Relaxed structures: amorphous Hf63Si27Ta10 oxide

A learned potential made each cell by melting and quenching, and DFT then relaxed it at 0 K.

A cell of the glass, with its volume free (Hf21O70Si9Ta4), relaxed in r2SCAN+rVV10:
104
Lattice="11.2641 0 0 0 11.2641 0 0 0 11.2641" pbc="T T T"
O 6.874 2.106 0.533
Si 5.395 2.683 0.5
O 2.926 4.802 0.456
O 6.028 7.509 0.453
O 0.335 4.733 0.59
O 10.493 9.94 0.714
O 4.163 1.69 0.848
O 1.888 10.81 0.795
O 1.243 7.819 0.868
O 7.124 10.738 0.891
O 4.181 9.844 0.99
O 9.482 1.264 1.144
Hf 4.736 5.922 1.168
Ta 5.957 9.378 1.161
Si 1.653 4.149 1.291
O 5.405 4.091 1.294
Hf 0.228 0.493 1.434
O 1.505 2.419 1.423
Hf 2.454 9.063 1.784
O 3.635 7.356 2.101
O 10.098 7.201 2.366
Ta 10.238 9.114 2.429
Si 9.04 1.07 2.737
O 1.936 4.188 2.871
O 6.021 9.098 3.027
O 10.239 11.213 3.005
O 1.473 0.734 3.122
O 5.658 6.14 3.148
O 0.759 9.403 3.073
O 7.626 0.488 3.169
Si 1.898 2.457 3.19
O 3.493 2.227 3.394
O 8.696 9.272 3.41
O 9.304 2.448 3.477
O 3.157 9.364 3.798
Hf 4.408 7.786 4.021
O 8.025 4.761 4.083
Hf 9.581 6.38 4.105
O 6.166 2.646 4.333
Si 6.789 5.783 4.257
O 0.874 2.587 4.461
Hf 7.238 10.3 4.483
O 10.731 4.904 4.6
O 7.664 7.161 4.567
Hf 1.625 10.613 4.647
O 5.489 0.036 4.75
Ta 4.53 2 4.94
Hf 8.017 2.7 5.047
O 3.431 6.643 5.247
O 10.513 7.753 5.202
Si 11.246 3.577 5.346
O 3.042 0.545 5.365
O 3.938 3.632 5.642
O 5.394 8.7 5.575
O 8.298 0.68 5.65
O 6.093 5.672 5.715
O 0.023 10.86 5.703
O 9.982 2.753 5.987
Hf 4.361 10.438 6.171
O 7.631 9.476 6.416
Hf 4.213 5.359 6.541
Hf 10.083 0.724 6.649
O 0.939 3.963 6.588
O 2.55 9.507 6.583
Hf 6.999 7.522 6.662
Si 10.405 7.411 6.792
O 4.912 1.353 6.88
O 7.375 3.065 6.952
O 8.926 6.773 6.957
O 0.447 6.446 7.1
Si 1.01 5.075 7.733
O 5.275 6.848 7.734
O 10.87 8.588 7.827
O 5.357 10.256 7.912
O 0.101 1.647 8.011
O 2.631 5.186 7.998
Hf 5.997 2.423 8.118
O 4.903 4.136 8.087
O 9.462 10.739 8.051
Hf 1.72 8.604 8.263
Hf 7.505 10.241 8.394
O 7.24 8.176 8.645
O 7.007 0.888 9.094
O 0.199 4.549 9.058
O 3.712 8.738 9.22
Si 4.533 10.162 9.33
Ta 11.221 2.587 9.54
O 1.606 6.999 9.457
O 1.026 9.929 9.461
O 3.689 0.2 9.572
Hf 3.606 4.306 9.643
Hf 5.505 7.59 9.568
Hf 10.347 9.5 9.727
O 9.441 2.301 9.929
O 2.176 2.832 9.907
O 5.083 2.956 10.145
O 5.805 9.655 10.209
O 8.528 10.259 10.182
O 10.142 7.646 10.343
O 4.668 5.921 10.351
O 0.463 1.177 10.76
Hf 8.108 0.91 10.911
Hf 0.398 6.573 10.914
Hf 2.667 1.119 10.982

A cell of the glass, with its volume free (Hf21O65Si9Ta2), relaxed in r2SCAN+rVV10:
97
Lattice="10.9362 0 0 0 10.9362 0 0 0 10.9362" pbc="T T T"
O 0.54 9.974 0.032
O 5.908 5.014 0.132
O 9.696 0.79 0.209
Hf 7.736 1.462 0.209
Hf 0.752 1.013 0.649
Hf 0.42 5.091 0.596
O 10.75 3.123 0.875
O 9.346 5.582 0.922
O 7.791 10.286 0.901
O 6.043 1.874 1.102
Hf 3.938 5.513 1.299
O 10.025 8.445 1.31
Hf 1.183 8.552 1.348
O 7.522 7.378 1.521
O 2.607 10.086 1.476
O 2.046 4.757 1.669
O 5.253 9.825 1.787
O 8.265 2.873 1.906
O 4.221 3.606 1.958
O 1.871 1.746 2.08
Hf 6.268 3.518 2.09
O 0.418 6.588 2.082
Si 9.837 2.996 2.212
O 2.933 7.07 2.268
Hf 6.976 9.16 2.463
Si 3.871 10.266 2.46
O 5.629 5.585 2.616
Hf 9.386 6.974 2.616
O 10.335 1.6 2.935
O 4.136 0.838 3.187
O 10.191 4.22 3.187
Hf 3.017 2.658 3.289
O 0.889 9.051 3.318
Ta 1.704 6.177 3.501
O 8.788 8.686 3.561
O 8.003 5.817 3.78
O 6.209 7.875 3.848
O 3.724 9.307 3.773
O 6.158 2.882 3.942
Si 6.386 6.292 3.908
O 7.168 10.651 4.11
O 2.561 4.613 4.154
O 10.643 6.446 4.286
Si 10.903 1.626 4.485
Hf 5.687 0.984 4.631
O 1.413 2.271 4.742
O 10.771 0.013 4.827
Si 0.799 9.556 4.833
O 2.013 7.194 5.011
Hf 9.475 4.755 5.054
O 5.805 5.582 5.234
Hf 8.831 9.759 5.208
O 9.725 2.435 5.311
O 4.029 2.754 5.275
Si 3.69 9.529 5.355
O 10.656 8.719 5.749
O 2.125 9.881 5.689
O 7.857 3.796 5.797
O 4.637 10.75 5.822
O 0.405 4.65 5.891
Hf 5.725 3.797 6.027
Hf 2.39 3.947 6.232
O 4.249 8.238 6.19
O 6.664 1.787 6.29
Hf 0.464 6.691 6.287
Si 8.359 2.231 6.356
O 8.642 0.514 6.471
O 9.327 6.273 6.479
O 7.979 8.769 6.691
O 4.184 4.424 7.235
O 2.086 5.833 7.295
O 1.818 2.866 7.721
O 8.871 2.803 7.831
Ta 4.758 8.153 7.99
Hf 7.553 10.554 7.996
O 6.5 3.888 8.144
Hf 8.995 7.493 8.081
O 0.067 7.338 8.234
O 5.857 9.55 8.428
O 5.611 6.607 8.532
Si 8.035 3.85 8.76
O 9.154 9.677 8.761
O 8.448 5.468 8.918
O 3.129 8.241 8.86
Hf 4.89 4.7 9.149
Hf 1.936 6.632 9.128
O 7.254 0.924 9.335
Si 2.038 3.112 9.292
O 3.593 3.328 9.691
O 1.237 4.548 9.722
O 1.476 1.812 10.03
O 8.348 7.757 9.995
O 8.017 3.385 10.299
O 3.561 5.94 10.273
O 1.01 7.049 10.8
Hf 9.41 9.663 10.799
Hf 7.726 6.09 10.882

A cell of the glass, with its volume free (Hf20O68Si9Ta4), relaxed in r2SCAN+rVV10:
101
Lattice="10.8543 0 0 0 10.8543 0 0 0 10.8543" pbc="T T T"
O 1.536 9.348 0.148
O 6.755 2.461 0.205
Ta 3.514 5.505 0.177
Hf 3.128 10.697 0.317
O 0.481 3.774 0.426
O 4.646 9.335 0.435
O 1.957 1.484 0.787
Hf 10.1 5.31 0.815
O 2.839 7.148 0.972
O 9.679 9.205 0.961
O 4.633 1.047 1.058
Hf 10.757 1.851 1.084
O 5.416 5.226 1.072
O 8.272 6.732 1.052
O 6.963 10.416 1.191
O 8.894 1.135 1.503
Hf 3.487 2.701 1.477
O 5.911 7.561 1.578
Hf 0.748 8.04 1.628
Hf 6.56 1.466 1.852
O 8.742 4.333 1.921
O 2.996 4.662 2.041
O 0.463 6.062 2.234
O 0.334 0.167 2.339
Si 7.324 7.239 2.297
Hf 4.034 8.281 2.433
O 2.88 10.123 2.362
Hf 9.013 10.237 2.504
O 5.222 2.886 2.644
O 10.527 2.78 2.893
O 7.728 8.621 3.067
Si 1.755 0.121 3.177
Si 9.138 3.516 3.242
Hf 5.241 4.872 3.169
O 2.075 7.892 3.221
O 2.48 1.675 3.329
O 10.346 8.592 3.338
O 7.051 6.075 3.4
O 4.155 6.536 3.433
O 7.851 2.516 3.546
O 7.03 0.219 3.639
Hf 2.167 5.948 3.814
O 5.162 8.988 3.992
O 3.631 4.274 4.417
O 9.27 0.54 4.623
O 1.162 4.174 4.644
O 1.473 10.487 4.636
Si 7.777 1.256 4.654
O 9.151 4.378 4.658
Si 10.192 7.879 4.822
Ta 2.482 2.815 4.877
Ta 6.742 8.694 4.929
O 6.184 4.393 4.979
O 0.172 6.486 4.972
O 8.595 7.522 5.058
Hf 7.635 5.733 5.532
O 2.668 6.405 5.806
O 6.249 7.18 5.875
O 1.351 1.821 6.045
O 7.015 1.785 5.989
O 10.49 8.934 5.982
Hf 10.836 10.845 5.966
Hf 10.659 4.718 6.081
O 3.827 2.455 6.217
O 7.054 9.902 6.298
Hf 5.485 3.616 6.69
O 9.254 5.774 7.052
O 4.623 0.228 7.152
O 7.271 4.633 7.297
O 9.547 0.639 7.42
O 1.267 4.923 7.432
O 1.348 10.516 7.41
O 10.27 3.174 7.545
O 4.395 5.021 7.471
Hf 6.421 0.472 7.619
Hf 2.819 1.045 7.556
Ta 2.828 6.063 7.596
O 2.47 7.781 8.259
Si 9.613 1.9 8.381
O 5.721 2.52 8.444
Si 8.407 5.249 8.484
O 2.207 2.514 8.677
O 8.063 2.148 8.797
O 10.267 9.096 8.916
Hf 1.387 9.239 8.953
O 8.02 6.721 9.1
Hf 0.835 3.766 9.193
O 2.921 10.689 9.235
O 9.689 4.785 9.492
O 6.22 10.706 9.489
Si 6.851 2.945 9.569
O 2.169 5.362 9.62
O 7.166 4.559 9.68
O 10.499 1.877 9.762
O 4.651 6.458 9.767
Hf 9.138 8.191 10.157
O 7.021 8.465 10.314
Hf 6.427 6.421 10.557
O 3.767 3.604 10.664
O 10.701 7.061 10.798
Si 6.166 9.76 10.797

A cell of the glass, with its volume free (Hf21O67Si10Ta2), relaxed in r2SCAN+rVV10:
100
Lattice="10.9376 0 0 0 10.9376 0 0 0 10.9376" pbc="T T T"
Hf 1.419 10.889 0.029
O 5.212 0.555 0.058
O 5.184 6.295 0.283
O 4.262 8.827 0.311
Si 6.603 1.216 0.519
O 10.464 4.038 0.454
Si 6.805 6.722 0.51
O 7.512 10.837 0.811
O 8.016 5.762 0.906
O 1.05 1.646 1.013
O 2.67 6.779 1.149
O 1.144 9.145 1.144
Si 9.068 10.667 1.196
O 2.967 0.022 1.48
O 6.348 2.261 1.709
O 0.134 6.8 1.741
O 6.484 7.687 1.8
O 9.386 1.183 1.917
Ta 10.729 2.634 1.857
Hf 4.489 7.532 1.904
O 9.434 9.322 1.98
Hf 9.484 5.395 2.133
O 9.008 3.493 2.608
O 0.539 4.301 2.781
Hf 0.125 8.641 2.843
Hf 1.864 5.908 2.885
Si 2.816 10.445 2.969
Si 5.999 3.017 3.11
O 6.195 4.623 3.125
O 3.488 8.941 3.234
O 3.889 6.166 3.281
O 4.421 2.734 3.5
O 1.262 10.379 3.555
O 0.029 1.959 3.677
O 8.095 10.824 3.737
O 9.331 6.198 3.908
Hf 8.754 1.821 3.977
O 3.818 0.222 4.12
O 1.093 7.255 4.134
O 6.89 2.36 4.271
O 2.063 4.821 4.625
Hf 5.576 5.804 4.606
O 5.448 7.825 4.634
Si 3.815 1.808 4.67
O 9.928 8.858 4.665
O 2.219 2.034 4.842
Hf 0.602 3.462 4.906
Si 8.86 10.098 4.942
O 9.416 3.224 5.347
Ta 4.058 8.938 5.287
O 9.827 0.443 5.376
Hf 10.111 6.922 5.605
Hf 0.981 0.401 5.662
O 4.178 5.14 5.815
O 2.257 9.671 5.788
O 4.571 1.996 6.1
O 7.818 9.686 6.06
O 0.061 5.055 6.187
O 6.622 5.18 6.204
Hf 2.227 5.808 6.342
O 4.961 10.077 6.446
O 3.368 7.624 6.502
O 0.519 2.317 6.683
O 8.644 7.137 6.818
O 0.799 7.329 6.942
O 0.205 10.155 7.195
O 2.418 0.722 7.261
Hf 9.626 3.487 7.335
Hf 4.857 3.949 7.355
O 2.611 4.297 7.511
O 6.005 7.736 7.671
Hf 1.758 8.834 7.665
Hf 6.887 9.535 7.74
Hf 4.306 0.655 7.79
O 6.696 3.149 7.833
Hf 7.315 6.078 7.852
O 6.433 0.627 8.084
O 8.915 1.663 8.206
O 8.717 4.827 8.38
Hf 1.873 2.56 8.457
Si 7.308 1.895 8.606
O 4.026 2.445 8.603
O 5.204 5.493 8.563
O 0.093 3.694 8.743
Hf 10.098 10.803 8.801
O 8.463 9.743 8.853
O 5.128 9.609 9.079
O 2.814 7.641 9.177
O 0.754 1.086 9.344
Hf 4.867 7.329 9.361
O 0.779 9.224 9.5
O 3.103 10.817 9.717
O 7.004 7.242 9.9
O 0.497 6.009 9.985
Si 0.544 4.409 10.139
O 7.26 2.026 10.217
O 1.972 3.666 10.23
Si 4.434 10.211 10.458
Hf 1.381 7.565 10.742
O 10.105 10.766 10.87

A cell of the glass, with its volume free (Hf20O66Si8Ta4), relaxed in r2SCAN+rVV10:
98
Lattice="10.7909 0 0 0 10.7909 0 0 0 10.7909" pbc="T T T"
O 5.208 9.794 0.062
Hf 1.825 4.464 0.306
O 7.823 4.196 0.395
Hf 3.934 0.096 1.119
O 0.364 8.349 1.213
O 2.556 9.44 1.239
Hf 9.389 4.242 1.533
O 0.406 5.31 1.583
O 2.891 6.076 1.608
O 7.442 8.836 1.667
O 5.42 5.213 1.864
Ta 9.379 8.113 1.875
O 2.058 0.893 2.04
O 8.623 6.268 1.998
O 9.979 2.431 2.07
O 2.287 3.606 2.072
O 4.266 1.923 2.353
Si 4.337 6.216 2.438
O 7.358 1.843 2.457
O 4.896 7.767 2.501
O 9.826 10.067 2.462
Si 2.692 2.239 2.731
Hf 1.1 9.971 2.749
O 4.89 10.23 2.923
Ta 1.389 6.209 3.03
Hf 9.101 1.079 3.147
O 1.864 8.056 3.289
Hf 5.842 1.237 3.448
O 10.447 7.003 3.393
Hf 6.636 8.652 3.56
O 9.057 4.387 3.719
O 8.599 8.262 3.779
O 3.694 6.226 3.986
Hf 3.676 8.616 4.036
O 0.252 0.731 4.144
Ta 8.601 6.291 4.093
O 6.795 6.615 4.108
O 7.237 10.615 4.095
O 2.46 2.22 4.315
O 2.382 10.099 4.487
O 1.371 5.254 4.575
Si 1.169 1.674 5.135
O 8.627 1.794 5.092
O 5.357 8.729 5.215
O 5.81 1.726 5.354
O 0.305 2.92 5.662
Hf 9.287 3.635 5.675
Hf 2.966 5.599 5.948
O 8.925 5.744 5.936
O 3.001 7.937 5.87
Hf 7.452 0.458 6.103
O 3.968 3.899 6.14
O 0.024 9.055 6.091
O 8.001 9.283 6.116
O 7.174 3.917 6.23
O 1.771 0.923 6.47
Hf 1.946 9.557 6.57
Si 9.44 9.413 6.829
Hf 5.481 3.001 6.955
O 6.622 6.853 7.066
Hf 4.878 8.044 7.118
O 1.416 5.988 7.227
O 9.245 0.237 7.267
O 4.133 6.275 7.409
O 3.843 10.12 7.381
Ta 7.568 5.398 7.551
O 6.326 1.085 7.716
O 9.272 3.859 7.786
O 3.956 2.161 8.35
O 9.369 8.731 8.313
O 0.993 10.216 8.359
Hf 1.918 1.209 8.521
O 0.199 2.095 8.596
O 6.292 4.329 8.565
Si 1.798 6.715 8.596
O 2.53 8.18 8.559
O 5.918 9.023 8.553
O 8.847 6.165 8.776
Hf 5.023 10.785 8.907
Si 9.885 3.181 9.145
Si 9.602 7.46 9.285
Hf 9.477 0.336 9.356
O 0.424 7.362 9.437
O 2.331 5.717 9.706
O 8.82 2.139 9.769
Si 3.941 2.658 9.948
O 7.811 10.35 9.92
O 2.975 10.77 9.886
O 2.31 2.583 10.186
O 6.306 6.798 10.233
O 10.592 4.066 10.342
Hf 1.477 9.244 10.272
O 4.255 4.114 10.47
Hf 6.837 8.704 10.492
O 4.886 1.502 10.571
O 8.94 7.926 10.683
O 0.115 10.603 10.653
Hf 6.107 4.97 10.761
